Relaxed structures: YOBr on GeSe

In the stack, the two sheets are strained by up to about 3% to share a cell.

The stack (Br14Ge12O14Se12Y14), relaxed in r2SCAN+rVV10:
66
Lattice="8.6954 0 0 1.7225 11.8561 0 0 0 25.6102" pbc="T T F"
Ge 6.061 0.749 7.002
Ge 0.55 2.718 7
Ge 3.738 4.69 7.023
Ge 6.925 6.679 7.011
Ge 1.417 8.645 7.012
Ge 4.6 10.611 6.975
Se 8.561 0.249 7.126
Se 3.054 2.222 7.1
Se 9.428 6.176 7.121
Se 3.914 8.143 7.144
Se 7.107 10.129 7.065
Se 6.238 4.207 7.153
Se 4.363 11.098 9.434
Se 5.805 1.229 9.475
Se 9.002 3.205 9.466
Se 3.482 5.18 9.502
Se 6.683 7.172 9.475
Se 9.854 9.144 9.478
Ge 7.348 9.659 9.54
Ge 3.3 1.718 9.564
Ge 6.504 3.696 9.615
Ge 0.981 5.687 9.593
Ge 4.179 7.65 9.615
Ge 1.862 11.609 9.589
Br 7.271 1.02 13.041
Br 3.802 2.714 13.042
Br 9 4.41 13.044
Br 5.511 6.099 13.036
Br 2.041 7.78 13.037
Br 7.257 9.476 13.051
Br 3.76 11.186 13.051
Y 4.66 0.174 14.694
Y 1.176 1.863 14.693
Y 6.392 3.558 14.691
Y 2.915 5.255 14.69
Y 8.13 6.944 14.692
Y 4.646 8.635 14.693
Y 9.864 10.333 14.695
O 0.311 0.171 15.832
O 2.919 1.018 15.808
O 5.526 1.865 15.829
O 8.133 2.711 15.809
O 2.046 3.559 15.824
O 4.653 4.406 15.809
O 7.261 5.25 15.826
O 1.173 6.099 15.81
O 3.78 6.945 15.83
O 6.387 7.79 15.809
O 8.996 8.639 15.828
O 2.907 9.485 15.81
O 5.515 10.333 15.824
O 8.122 11.18 15.808
Y 7.266 1.018 16.945
Y 3.785 2.713 16.943
Y 9.002 4.404 16.943
Y 5.521 6.097 16.945
Y 2.039 7.792 16.946
Y 7.254 9.485 16.943
Y 3.776 11.179 16.944
Br 4.658 0.169 18.596
Br 1.178 1.863 18.596
Br 6.394 3.557 18.597
Br 2.913 5.253 18.597
Br 8.126 6.944 18.596
Br 4.648 8.639 18.596
Br 9.863 10.331 18.598
